Relaxed point defects in SiAs2 (Pbam)

Each is one defect in a periodic cell, named by the atoms that it adds and removes. Nearby atoms may have rearranged, and its site needn't be the most stable one. Unless it was free, the lattice is the bulk crystal's, which may come from another functional.

One As vacancy (As47Si24, charge +1), relaxed in r2SCAN+rVV10:
71
Lattice="-10.1713 0 0 0 0 -10.9491 0 -15.0466 0" pbc="T T T"
As -7.542 -14.292 -10.913
Si -9.418 -12.811 -10.907
As -3.563 -11.896 -10.918
As -8.691 -10.566 -10.893
Si -4.294 -9.645 -10.851
As -2.445 -8.144 -10.904
As -6.72 -3.407 -10.852
Si -0.74 -2.378 -10.942
Si -2.949 -4.107 -9.165
As -3.909 -1.87 -9.177
As -0.64 -13.37 -9.075
As -6.253 -13.236 -9.069
Si -2.085 -11.47 -9.086
Si -7.197 -10.99 -9.078
As -1.125 -9.217 -9.09
As -5.723 -9.107 -9.052
As -4.447 -5.948 -9.104
As -9.509 -1.858 -9.102
Si -8.006 -3.699 -8.847
As -8.074 -6.039 -7.968
Si -5.887 -5.166 -7.384
As -7.583 -14.262 -7.254
As -3.547 -11.911 -7.264
As -8.645 -10.504 -7.254
Si -4.271 -9.668 -7.265
As -2.429 -8.149 -7.275
As -1.491 -4.544 -7.324
Si -0.777 -2.288 -7.282
As -2.652 -0.81 -7.31
Si -9.427 -12.743 -7.249
As -6.469 -2.841 -7.225
As -9.045 -5.555 -5.691
As -4.524 -5.939 -5.572
As -5.725 -9.085 -5.486
Si -2.964 -4.123 -5.513
Si -7.984 -3.383 -5.453
As -3.918 -1.877 -5.466
As -9.569 -1.605 -5.463
As -0.664 -13.33 -5.426
As -6.233 -13.237 -5.437
Si -2.115 -11.435 -5.419
Si -7.178 -10.988 -5.434
As -1.144 -9.2 -5.43
As -7.704 -6.88 -4.003
Si -4.314 -9.547 -3.65
Si -5.871 -5.368 -3.726
As -1.477 -4.557 -3.689
Si -0.766 -2.297 -3.656
As -7.551 -14.257 -3.609
Si -9.416 -12.764 -3.614
As -3.611 -11.827 -3.593
As -8.653 -10.525 -3.625
As -2.429 -8.09 -3.616
As -2.63 -0.812 -3.624
As -6.585 -3.128 -3.541
As -8.907 -6.064 -1.976
As -4.428 -5.971 -1.919
Si -2.93 -4.124 -1.852
As -0.653 -13.34 -1.799
As -6.229 -13.226 -1.774
Si -2.102 -11.436 -1.785
Si -7.249 -11.007 -1.769
As -1.148 -9.19 -1.785
Si -8.105 -3.745 -1.814
As -3.901 -1.884 -1.793
As -9.517 -1.828 -1.813
As -5.756 -9.12 -1.726
As -7.403 -7.308 -0.427
Si -5.811 -5.559 -0.056
As -1.485 -4.608 -0.015
As -2.549 -0.827 0

One As vacancy (As47Si24, charge -1), loosely relaxed in r2SCAN+rVV10:
71
Lattice="-10.1713 0 0 0 0 -10.9491 0 -15.0466 0" pbc="T T T"
Si -5.925 -5.395 -10.936
As -1.632 -4.505 -10.91
As -6.697 -3.155 -10.862
Si -0.866 -2.286 -10.918
As -2.664 -0.723 -10.924
As -7.75 -6.872 -10.827
As -0.511 -13.404 -9.138
As -6.126 -13.323 -9.128
Si -1.969 -11.513 -9.136
Si -7.055 -11.064 -9.133
As -1.034 -9.258 -9.134
As -5.61 -9.167 -9.117
As -4.558 -5.858 -9.063
Si -3.087 -4.009 -9.098
As -9.629 -1.795 -9.081
As -4 -1.747 -9.109
Si -8.078 -3.606 -8.96
As -8.322 -5.982 -8.409
Si -6.155 -5.244 -7.393
As -7.453 -14.361 -7.311
Si -9.285 -12.831 -7.307
As -3.422 -11.967 -7.312
As -8.51 -10.601 -7.312
Si -4.186 -9.736 -7.306
As -2.351 -8.211 -7.311
As -1.635 -4.491 -7.266
As -2.701 -0.717 -7.254
As -6.617 -2.903 -7.204
Si -0.872 -2.257 -7.238
As -4.715 -5.91 -5.553
As -0.519 -13.386 -5.48
As -6.129 -13.333 -5.473
Si -1.964 -11.493 -5.483
Si -7.056 -11.076 -5.482
As -5.617 -9.179 -5.5
As -1.03 -9.242 -5.474
As -9 -5.64 -5.498
Si -3.158 -4.069 -5.483
Si -8.094 -3.473 -5.402
As -4.029 -1.774 -5.446
As -9.645 -1.646 -5.415
As -7.443 -14.381 -3.651
Si -9.272 -12.845 -3.656
As -3.431 -11.953 -3.668
As -8.515 -10.611 -3.665
Si -4.201 -9.719 -3.668
As -2.368 -8.193 -3.671
As -7.863 -6.801 -3.667
As -1.674 -4.524 -3.655
Si -5.991 -5.361 -3.631
Si -0.894 -2.283 -3.632
As -2.707 -0.734 -3.61
As -6.661 -3.097 -3.533
As -0.52 -13.385 -1.836
As -6.124 -13.32 -1.826
Si -1.974 -11.493 -1.836
Si -7.058 -11.061 -1.83
As -5.609 -9.165 -1.84
As -1.048 -9.232 -1.833
As -4.537 -5.93 -1.832
Si -3.087 -4.05 -1.796
As -4.008 -1.781 -1.783
As -9.646 -1.741 -1.798
As -9.089 -5.835 -1.711
Si -8.158 -3.602 -1.745
As -7.437 -14.379 -0.011
Si -9.27 -12.848 -0.011
As -3.438 -11.947 -0.017
As -8.52 -10.611 -0.011
Si -4.201 -9.71 -0.002
As -2.359 -8.193 -0.002

One As vacancy (As47Si24, atomic moments summing to 0.5 μB), loosely relaxed in r2SCAN+rVV10:
71
Lattice="-10.1713 0 0 0 0 -10.9491 0 -15.0466 0" pbc="T T T"
Si -5.955 -5.47 -10.94
As -1.58 -4.538 -10.914
Si -0.817 -2.315 -10.902
As -2.62 -0.76 -10.904
As -6.765 -3.265 -10.792
As -0.532 -13.403 -9.139
As -6.146 -13.316 -9.126
Si -1.99 -11.512 -9.148
Si -7.085 -11.061 -9.138
As -1.043 -9.257 -9.142
As -5.636 -9.167 -9.135
As -4.538 -5.879 -9.075
Si -3.046 -4.034 -9.117
As -9.587 -1.81 -9.052
As -3.984 -1.785 -9.12
Si -8.062 -3.632 -8.801
As -8.186 -5.982 -7.919
As -7.484 -14.338 -7.311
Si -9.312 -12.808 -7.314
As -3.444 -11.957 -7.326
As -8.531 -10.579 -7.313
Si -4.209 -9.727 -7.322
As -2.367 -8.213 -7.327
Si -5.969 -5.133 -7.338
As -1.598 -4.485 -7.269
As -2.703 -0.736 -7.262
As -6.531 -2.804 -7.162
Si -0.853 -2.242 -7.23
As -9.12 -5.496 -5.581
As -0.55 -13.371 -5.495
As -6.145 -13.319 -5.485
Si -1.994 -11.483 -5.492
Si -7.077 -11.064 -5.486
As -5.632 -9.171 -5.511
As -1.053 -9.234 -5.484
As -4.614 -5.9 -5.516
Si -3.077 -4.061 -5.458
Si -8.041 -3.353 -5.389
As -3.997 -1.794 -5.43
As -9.634 -1.587 -5.41
As -7.809 -6.813 -3.852
As -7.464 -14.362 -3.667
Si -9.303 -12.837 -3.67
As -3.458 -11.943 -3.678
As -8.538 -10.608 -3.668
Si -4.227 -9.709 -3.674
As -2.383 -8.195 -3.67
Si -5.957 -5.337 -3.652
As -1.606 -4.519 -3.635
Si -0.842 -2.274 -3.605
As -2.686 -0.769 -3.581
As -6.641 -3.08 -3.484
As -9.059 -5.899 -1.88
As -0.541 -13.39 -1.849
As -6.137 -13.33 -1.836
Si -1.997 -11.498 -1.846
Si -7.086 -11.079 -1.838
As -5.643 -9.177 -1.842
As -1.061 -9.24 -1.843
As -4.536 -5.94 -1.833
Si -3.05 -4.075 -1.79
As -9.599 -1.745 -1.773
Si -8.167 -3.64 -1.742
As -3.98 -1.81 -1.748
As -7.748 -7.021 -0.085
As -7.449 -14.377 -0.011
Si -9.296 -12.861 -0.019
As -3.456 -11.958 -0.026
As -8.547 -10.626 -0.021
Si -4.228 -9.725 -0.013
As -2.38 -8.222 -0.012

One As vacancy (As47Si24, charge +1), loosely relaxed in HSE06:
71
Lattice="-10.1713 0 0 0 0 -10.9491 0 -15.0466 0" pbc="T T T"
As -7.567 -14.242 -10.919
Si -9.424 -12.76 -10.91
As -3.58 -11.917 -10.923
As -8.705 -10.521 -10.892
As -2.456 -8.184 -10.891
Si -0.74 -2.421 -10.944
Si -4.297 -9.674 -10.837
As -6.712 -3.436 -10.839
Si -2.937 -4.124 -9.171
As -3.87 -1.895 -9.173
As -0.63 -13.349 -9.081
As -6.29 -13.207 -9.071
Si -2.113 -11.492 -9.087
Si -7.222 -10.977 -9.082
As -1.161 -9.262 -9.075
As -4.45 -5.943 -9.078
As -9.519 -1.879 -9.105
As -5.725 -9.124 -9.048
Si -7.993 -3.673 -8.822
As -8.039 -5.98 -7.94
Si -5.867 -5.115 -7.371
As -7.597 -14.238 -7.254
As -3.567 -11.944 -7.267
As -8.66 -10.503 -7.257
Si -4.284 -9.709 -7.263
As -2.457 -8.194 -7.269
As -1.486 -4.567 -7.328
Si -0.776 -2.319 -7.281
As -2.632 -0.84 -7.305
Si -9.431 -12.728 -7.25
As -6.446 -2.798 -7.229
As -9.008 -5.501 -5.686
As -4.524 -5.914 -5.574
As -5.73 -9.097 -5.496
Si -2.94 -4.137 -5.513
Si -7.949 -3.351 -5.456
As -3.877 -1.905 -5.46
As -9.581 -1.628 -5.463
As -0.655 -13.314 -5.423
As -6.268 -13.208 -5.439
Si -2.15 -11.46 -5.418
Si -7.2 -10.974 -5.435
As -1.184 -9.246 -5.431
As -7.681 -6.83 -4.023
Si -4.318 -9.55 -3.663
Si -5.856 -5.335 -3.726
As -1.473 -4.577 -3.685
Si -0.759 -2.331 -3.654
As -7.569 -14.207 -3.603
Si -9.423 -12.722 -3.614
As -3.642 -11.826 -3.588
As -8.671 -10.49 -3.635
As -2.432 -8.121 -3.623
As -2.602 -0.841 -3.621
As -6.565 -3.103 -3.531
As -8.867 -6.061 -2.008
As -4.418 -5.961 -1.932
Si -2.919 -4.126 -1.853
As -0.646 -13.315 -1.799
As -6.265 -13.172 -1.769
Si -2.126 -11.448 -1.788
Si -7.286 -10.974 -1.773
As -1.181 -9.216 -1.783
Si -8.08 -3.753 -1.814
As -9.518 -1.865 -1.808
As -3.866 -1.9 -1.795
As -5.745 -9.134 -1.719
As -7.373 -7.333 -0.48
Si -5.789 -5.575 -0.054
As -1.493 -4.637 -0.024
As -2.524 -0.859 0

One As vacancy (As47Si24, atomic moments summing to 0.5 μB), relaxed in HSE06:
71
Lattice="-10.1713 0 0 0 0 -10.9491 0 -15.0466 0" pbc="T T T"
Si -5.951 -5.443 -10.924
As -1.596 -4.572 -10.918
Si -0.813 -2.368 -10.898
As -2.593 -0.804 -10.897
As -6.768 -3.255 -10.774
Si -2.016 -11.532 -9.151
As -5.621 -9.187 -9.152
As -0.52 -13.379 -9.142
As -6.181 -13.281 -9.136
Si -7.103 -11.042 -9.15
As -1.078 -9.296 -9.141
Si -3.035 -4.057 -9.11
As -3.945 -1.816 -9.113
As -4.558 -5.866 -9.047
As -9.605 -1.839 -9.042
Si -8.059 -3.619 -8.779
As -8.124 -5.935 -7.891
As -7.49 -14.302 -7.317
Si -9.31 -12.782 -7.317
As -3.464 -11.986 -7.329
As -8.543 -10.562 -7.329
Si -4.221 -9.763 -7.329
As -2.39 -8.253 -7.329
Si -5.953 -5.086 -7.307
As -1.593 -4.524 -7.266
As -6.524 -2.769 -7.165
Si -0.853 -2.29 -7.22
As -2.684 -0.782 -7.249
As -9.068 -5.453 -5.593
As -0.535 -13.354 -5.496
As -6.178 -13.285 -5.487
Si -2.018 -11.506 -5.499
Si -7.098 -11.044 -5.499
As -1.089 -9.274 -5.489
As -5.62 -9.187 -5.513
As -4.621 -5.874 -5.499
Si -3.058 -4.078 -5.458
Si -8.017 -3.313 -5.386
As -3.963 -1.829 -5.418
As -9.656 -1.602 -5.404
As -7.788 -6.756 -3.867
As -7.482 -14.316 -3.668
Si -9.305 -12.796 -3.671
As -3.467 -11.976 -3.681
As -8.543 -10.575 -3.678
Si -4.231 -9.753 -3.682
As -2.403 -8.244 -3.674
Si -5.949 -5.286 -3.643
As -1.601 -4.543 -3.631
Si -0.843 -2.307 -3.602
As -2.668 -0.8 -3.576
As -6.628 -3.039 -3.475
Si -2.014 -11.516 -1.852
As -9.018 -5.879 -1.901
As -0.527 -13.368 -1.849
As -6.175 -13.287 -1.836
Si -7.104 -11.05 -1.846
As -1.087 -9.273 -1.846
As -5.626 -9.191 -1.848
As -4.553 -5.922 -1.828
Si -3.045 -4.086 -1.791
As -9.612 -1.772 -1.768
Si -8.146 -3.63 -1.739
As -3.946 -1.833 -1.743
As -7.726 -6.997 -0.128
As -7.474 -14.329 -0.018
Si -9.299 -12.811 -0.021
As -3.465 -11.99 -0.035
As -8.553 -10.584 -0.03
Si -4.227 -9.765 -0.022
As -2.393 -8.263 -0.015

One As vacancy (As47Si24, charge -1), relaxed in HSE06:
71
Lattice="-10.1713 0 0 0 0 -10.9491 0 -15.0466 0" pbc="T T T"
Si -5.922 -5.345 -10.929
As -1.642 -4.529 -10.916
As -6.692 -3.115 -10.853
Si -0.854 -2.329 -10.917
As -2.644 -0.781 -10.915
As -7.725 -6.834 -10.808
As -0.5 -13.376 -9.139
As -6.162 -13.288 -9.13
Si -1.989 -11.526 -9.14
Si -7.073 -11.044 -9.137
As -1.069 -9.286 -9.131
As -5.591 -9.188 -9.132
As -4.567 -5.836 -9.062
Si -3.064 -4.025 -9.085
As -9.641 -1.805 -9.078
As -3.973 -1.783 -9.1
Si -8.064 -3.576 -8.956
As -8.286 -5.938 -8.425
Si -6.144 -5.202 -7.393
As -7.475 -14.315 -7.313
Si -9.289 -12.787 -7.311
As -3.429 -11.995 -7.316
As -8.516 -10.569 -7.316
Si -4.195 -9.775 -7.312
As -2.378 -8.248 -7.315
As -1.63 -4.524 -7.252
As -6.618 -2.877 -7.199
Si -0.854 -2.306 -7.231
As -2.674 -0.779 -7.25
As -4.73 -5.894 -5.552
As -0.509 -13.368 -5.489
As -6.164 -13.298 -5.478
Si -1.982 -11.512 -5.488
Si -7.074 -11.055 -5.486
As -1.072 -9.273 -5.48
As -5.597 -9.2 -5.495
As -8.96 -5.637 -5.488
Si -3.149 -4.087 -5.478
Si -8.083 -3.474 -5.4
As -4.002 -1.807 -5.445
As -9.643 -1.669 -5.415
As -7.47 -14.325 -3.655
Si -9.286 -12.797 -3.663
As -3.434 -11.988 -3.675
As -8.522 -10.577 -3.669
Si -4.207 -9.767 -3.662
As -2.392 -8.24 -3.669
As -1.666 -4.555 -3.659
As -7.842 -6.752 -3.639
Si -5.986 -5.314 -3.632
Si -0.873 -2.333 -3.635
As -2.68 -0.802 -3.607
As -6.659 -3.062 -3.538
As -0.509 -13.368 -1.839
As -6.155 -13.288 -1.832
Si -1.99 -11.511 -1.844
Si -7.074 -11.045 -1.839
As -1.078 -9.266 -1.838
As -5.602 -9.181 -1.842
As -4.557 -5.897 -1.828
Si -3.072 -4.058 -1.81
As -9.651 -1.761 -1.797
As -3.984 -1.809 -1.775
As -9.048 -5.802 -1.683
Si -8.132 -3.584 -1.742
As -7.463 -14.321 -0.014
Si -9.281 -12.796 -0.015
As -3.438 -11.983 -0.023
As -8.52 -10.574 -0.019
Si -4.206 -9.759 -0.016
As -2.379 -8.246 -0.007

One interstitial H atom (As48HSi24, charge +1), loosely relaxed in r2SCAN+rVV10:
73
Lattice="-10.1712 0 0 0 0 -10.949 0 -15.0469 0" pbc="T T T"
As -7.868 -6.886 -10.934
Si -6.023 -5.372 -10.935
As -1.694 -4.483 -10.933
As -6.775 -3.135 -10.931
Si -0.938 -2.253 -10.937
As -2.78 -0.734 -10.927
H -1.06 -14.329 -9.146
As -6.057 -13.357 -9.13
As -0.315 -13.021 -9.133
Si -2.03 -11.364 -9.136
Si -6.994 -11.103 -9.134
As -5.574 -9.189 -9.137
As -1.007 -9.178 -9.13
As -4.61 -5.92 -9.108
As -9.183 -5.831 -9.118
Si -3.151 -4.037 -9.11
Si -8.233 -3.58 -9.11
As -4.097 -1.785 -9.114
As -9.701 -1.705 -9.107
As -7.348 -14.433 -7.304
As -3.391 -11.949 -7.296
As -8.447 -10.634 -7.307
Si -4.163 -9.71 -7.299
As -2.334 -8.176 -7.289
As -7.868 -6.883 -7.288
Si -6.022 -5.372 -7.284
As -1.694 -4.484 -7.275
As -6.777 -3.137 -7.276
Si -0.94 -2.252 -7.281
As -2.778 -0.729 -7.293
Si -9.137 -12.876 -7.182
As -6.061 -13.355 -5.461
As -0.495 -13.419 -5.473
Si -1.902 -11.481 -5.485
Si -6.992 -11.089 -5.469
As -5.57 -9.179 -5.472
As -0.976 -9.223 -5.483
As -4.608 -5.91 -5.456
As -9.182 -5.84 -5.464
Si -3.154 -4.022 -5.459
Si -8.241 -3.588 -5.458
As -4.092 -1.757 -5.468
As -9.695 -1.7 -5.459
As -7.379 -14.425 -3.658
Si -9.216 -12.896 -3.659
As -3.364 -11.95 -3.668
As -8.477 -10.653 -3.666
Si -4.134 -9.717 -3.66
As -2.3 -8.189 -3.659
As -7.865 -6.893 -3.635
Si -6.027 -5.372 -3.636
As -1.693 -4.469 -3.629
As -6.777 -3.137 -3.629
Si -0.938 -2.236 -3.633
As -2.772 -0.707 -3.639
Si -6.994 -11.088 -1.85
As -5.573 -9.178 -1.854
As -6.058 -13.351 -1.843
As -0.496 -13.418 -1.85
Si -1.901 -11.479 -1.841
As -0.974 -9.221 -1.824
As -4.609 -5.909 -1.81
As -9.182 -5.84 -1.819
Si -3.154 -4.02 -1.811
Si -8.24 -3.587 -1.81
As -4.09 -1.755 -1.822
As -9.693 -1.699 -1.805
Si -9.138 -12.878 -0.136
As -7.348 -14.434 -0.016
As -3.388 -11.947 -0.039
As -8.452 -10.634 -0.023
Si -4.165 -9.709 -0.024
As -2.335 -8.174 -0.032

One interstitial H atom (As48HSi24, charge -1), loosely relaxed in r2SCAN+rVV10:
73
Lattice="-10.1712 0 0 0 0 -10.949 0 -15.0469 0" pbc="T T T"
Si -4.133 -9.705 -10.941
As -7.859 -6.872 -10.942
Si -6.025 -5.343 -10.943
As -1.705 -4.433 -10.941
As -6.796 -3.114 -10.938
Si -0.946 -2.201 -10.946
As -2.774 -0.664 -10.946
H -6.119 -11.432 -10.817
Si -6.881 -11.177 -9.424
As -6.106 -13.449 -9.087
As -0.5 -13.409 -9.113
Si -1.902 -11.491 -9.124
As -5.567 -9.183 -9.132
As -0.98 -9.231 -9.095
As -4.604 -5.879 -9.119
As -9.184 -5.827 -9.125
Si -3.167 -3.977 -9.123
Si -8.255 -3.568 -9.118
As -9.699 -1.672 -9.116
As -4.089 -1.716 -9.125
As -8.407 -10.654 -7.427
As -7.439 -14.403 -7.258
Si -9.236 -12.826 -7.311
As -3.384 -11.948 -7.319
Si -4.169 -9.725 -7.308
As -2.336 -8.196 -7.289
As -7.859 -6.874 -7.295
Si -6.026 -5.344 -7.297
As -1.706 -4.437 -7.293
As -6.793 -3.114 -7.289
Si -0.948 -2.204 -7.292
As -2.776 -0.668 -7.29
As -0.485 -13.384 -5.49
As -6.093 -13.33 -5.466
Si -1.932 -11.499 -5.481
Si -7.073 -11.085 -5.518
As -5.588 -9.216 -5.48
As -1.001 -9.241 -5.468
As -4.613 -5.888 -5.468
As -9.181 -5.827 -5.475
Si -3.169 -3.99 -5.473
Si -8.255 -3.568 -5.47
As -9.702 -1.675 -5.463
As -4.094 -1.732 -5.479
Si -9.244 -12.843 -3.663
As -8.474 -10.627 -3.665
As -2.35 -8.199 -3.657
As -2.777 -0.676 -3.651
As -7.411 -14.365 -3.646
As -3.382 -11.955 -3.648
Si -4.182 -9.737 -3.645
As -7.857 -6.872 -3.645
Si -6.026 -5.342 -3.644
As -1.712 -4.444 -3.64
As -6.794 -3.111 -3.639
Si -0.95 -2.213 -3.645
As -0.5 -13.412 -1.856
As -0.974 -9.232 -1.854
As -6.126 -13.313 -1.798
Si -1.902 -11.493 -1.831
As -5.584 -9.197 -1.808
As -4.609 -5.884 -1.817
As -9.181 -5.827 -1.826
Si -3.169 -3.983 -1.82
Si -8.255 -3.566 -1.821
As -9.701 -1.672 -1.822
As -4.091 -1.722 -1.826
Si -7.063 -11.08 -1.73
As -7.449 -14.398 -0.009
Si -9.281 -12.874 -0.006
As -3.352 -11.936 -0.007
As -8.656 -10.61 -0.015
As -2.282 -8.201 -0.012

One interstitial H atom (As48HSi24, atomic moments summing to 0.5 μB), loosely relaxed in r2SCAN+rVV10:
73
Lattice="-10.1712 0 0 0 0 -10.949 0 -15.0469 0" pbc="T T T"
As -1.672 -4.408 -10.943
As -6.876 -3.136 -10.86
As -9.121 -5.938 -9.191
Si -3.167 -3.948 -9.152
As -4.107 -1.692 -9.176
As -0.482 -13.382 -9.137
As -6.085 -13.319 -9.132
Si -1.927 -11.487 -9.135
Si -7.019 -11.064 -9.134
As -5.569 -9.17 -9.14
As -0.993 -9.229 -9.129
As -4.586 -5.867 -9.147
As -9.689 -1.616 -9.131
Si -8.41 -3.624 -8.813
H -9.254 -3.956 -7.509
As -7.394 -14.373 -7.311
Si -9.235 -12.853 -7.311
As -3.39 -11.939 -7.318
As -8.48 -10.616 -7.313
Si -4.154 -9.709 -7.311
As -2.315 -8.187 -7.309
As -7.798 -6.876 -7.315
Si -5.977 -5.325 -7.308
As -1.726 -4.388 -7.314
As -6.616 -3.063 -7.289
Si -0.958 -2.15 -7.322
As -2.821 -0.668 -7.3
As -0.483 -13.385 -5.489
As -6.08 -13.318 -5.479
Si -1.928 -11.49 -5.488
Si -7.017 -11.064 -5.483
As -5.567 -9.172 -5.484
As -0.994 -9.231 -5.477
As -4.583 -5.872 -5.464
As -9.112 -5.772 -5.53
Si -3.168 -3.955 -5.486
Si -8.167 -3.516 -5.524
As -4.124 -1.706 -5.465
As -9.673 -1.645 -5.504
As -7.394 -14.375 -3.664
Si -9.235 -12.854 -3.661
As -3.384 -11.949 -3.666
As -8.479 -10.618 -3.665
Si -4.15 -9.72 -3.661
As -2.318 -8.192 -3.657
As -7.84 -6.841 -3.679
As -1.685 -4.422 -3.673
Si -0.911 -2.196 -3.669
As -2.771 -0.68 -3.653
Si -6.007 -5.317 -3.648
As -6.762 -3.083 -3.615
As -9.164 -5.826 -1.851
As -0.478 -13.389 -1.837
As -6.086 -13.325 -1.826
Si -1.922 -11.493 -1.837
Si -7.018 -11.067 -1.834
As -5.566 -9.175 -1.842
As -0.99 -9.235 -1.831
As -4.599 -5.855 -1.814
Si -3.126 -3.983 -1.833
Si -8.233 -3.563 -1.809
As -9.667 -1.66 -1.847
As -4.08 -1.738 -1.823
As -7.813 -6.927 -0.073
As -7.397 -14.384 -0.009
Si -9.231 -12.856 -0.011
As -3.384 -11.944 -0.018
As -8.481 -10.62 -0.016
Si -4.153 -9.715 -0.014
As -2.314 -8.193 -0.014
Si -6.038 -5.336 0
Si -0.906 -2.179 -0.015
As -2.748 -0.663 -0.021

One interstitial C atom (As48CSi24, charge +2), loosely relaxed in r2SCAN+rVV10:
73
Lattice="-10.1712 0 0 0 0 -10.949 0 -15.0469 0" pbc="T T T"
As -7.458 -14.342 -10.937
Si -9.316 -12.842 -10.945
As -8.584 -10.596 -10.938
Si -4.23 -9.723 -10.921
As -2.395 -8.207 -10.946
Si -5.986 -5.447 -10.919
As -1.549 -4.403 -10.892
As -6.766 -3.225 -10.899
Si -0.785 -2.17 -10.932
As -2.671 -0.73 -10.936
As -9.814 -6.281 -9.839
As -0.537 -13.384 -9.108
As -6.166 -13.278 -9.098
Si -2.012 -11.522 -9.114
Si -7.119 -11.031 -9.11
As -1.072 -9.262 -9.117
As -5.642 -9.159 -9.117
As -4.523 -5.935 -9.1
Si -3.062 -4.042 -9.082
As -3.989 -1.789 -9.126
As -9.599 -1.64 -9.07
Si -8.135 -3.506 -8.943
C -8.696 -5.245 -8.763
As -7.89 -6.557 -7.543
As -7.469 -14.319 -7.273
Si -9.322 -12.814 -7.271
As -3.476 -11.936 -7.291
As -8.576 -10.572 -7.288
Si -4.212 -9.697 -7.303
As -2.361 -8.185 -7.293
Si -5.879 -5.239 -7.29
As -1.578 -4.455 -7.273
Si -0.862 -2.199 -7.265
As -2.726 -0.705 -7.277
As -6.595 -2.982 -7.229
As -0.571 -13.367 -5.453
As -6.149 -13.262 -5.452
Si -2.021 -11.475 -5.459
Si -7.11 -11.021 -5.461
As -1.061 -9.23 -5.452
As -5.643 -9.136 -5.497
As -4.513 -5.914 -5.478
As -9.112 -5.678 -5.543
Si -3.06 -4.024 -5.476
Si -8.108 -3.455 -5.436
As -4.004 -1.776 -5.44
As -9.632 -1.626 -5.433
As -7.744 -6.89 -3.858
Si -4.232 -9.642 -3.66
Si -5.919 -5.36 -3.66
As -1.577 -4.504 -3.672
As -7.459 -14.321 -3.643
Si -9.314 -12.817 -3.641
As -3.499 -11.897 -3.641
As -8.575 -10.572 -3.644
As -2.369 -8.156 -3.643
As -6.665 -3.12 -3.569
Si -0.869 -2.234 -3.624
As -2.716 -0.731 -3.59
As -9.114 -5.932 -2.022
As -0.555 -13.379 -1.825
As -6.155 -13.273 -1.804
Si -2.008 -11.489 -1.824
Si -7.134 -11.034 -1.81
As -5.652 -9.158 -1.791
As -1.065 -9.233 -1.816
As -4.551 -5.978 -1.801
Si -3.028 -4.119 -1.839
Si -8.187 -3.637 -1.819
As -3.972 -1.858 -1.779
As -9.575 -1.704 -1.833
As -7.785 -7.087 -0.264
As -3.465 -11.959 -0.007

One interstitial C atom (As48CSi24), loosely relaxed in r2SCAN+rVV10:
73
Lattice="-10.1712 0 0 0 0 -10.949 0 -15.0469 0" pbc="T T T"
As -7.877 -6.905 -10.943
Si -6.052 -5.368 -10.936
As -1.735 -4.54 -10.932
As -6.825 -3.145 -10.929
Si -0.943 -2.318 -10.936
As -2.784 -0.812 -10.934
As -5.737 -12.735 -9.41
As -1.068 -9.228 -9.159
As -0.326 -13.431 -9.105
Si -1.821 -11.535 -9.099
Si -7.147 -10.83 -9.136
As -5.683 -8.983 -9.086
As -9.208 -5.871 -9.124
As -4.643 -5.903 -9.104
Si -3.184 -4.033 -9.113
Si -8.279 -3.617 -9.108
As -4.13 -1.796 -9.118
As -9.714 -1.726 -9.116
Si -4.188 -9.664 -7.352
As -3.393 -11.897 -7.346
As -8.552 -10.638 -7.264
As -2.359 -8.143 -7.344
As -7.896 -6.895 -7.274
Si -6.058 -5.368 -7.281
As -1.732 -4.476 -7.281
As -6.831 -3.143 -7.278
Si -0.978 -2.251 -7.302
As -2.804 -0.719 -7.306
Si -9.206 -12.901 -7.19
As -7.436 -14.477 -6.732
As -0.618 -13.352 -5.496
As -5.841 -13.078 -5.481
Si -1.966 -11.409 -5.493
Si -6.997 -10.956 -5.496
As -1.045 -9.159 -5.478
As -5.542 -9.092 -5.49
As -4.627 -5.883 -5.46
As -9.227 -5.841 -5.469
Si -3.187 -3.989 -5.464
Si -8.299 -3.592 -5.462
As -9.771 -1.724 -5.459
As -4.124 -1.732 -5.468
As -7.453 -14.464 -4.24
Si -9.217 -12.884 -3.799
As -8.548 -10.626 -3.738
As -7.896 -6.895 -3.652
As -3.384 -11.899 -3.643
Si -4.18 -9.661 -3.628
As -2.354 -8.138 -3.625
Si -6.059 -5.366 -3.646
As -1.736 -4.476 -3.634
As -6.829 -3.14 -3.639
Si -0.979 -2.251 -3.621
As -2.804 -0.716 -3.619
As -0.324 -13.427 -1.883
Si -1.815 -11.535 -1.872
Si -7.146 -10.839 -1.851
As -5.676 -8.994 -1.894
As -1.063 -9.231 -1.801
As -9.208 -5.865 -1.821
As -4.646 -5.899 -1.818
Si -3.186 -4.03 -1.811
Si -8.275 -3.613 -1.816
As -4.13 -1.79 -1.819
As -9.714 -1.723 -1.805
As -5.736 -12.753 -1.562
As -7.137 -14.14 -0.002
Si -9.122 -12.799 -0.015
As -2.929 -12.515 -0.018
C -4.79 -11.807 -0.009
As -8.629 -10.486 -0.024
Si -4.566 -9.919 -0.01
As -2.601 -8.491 -0.012
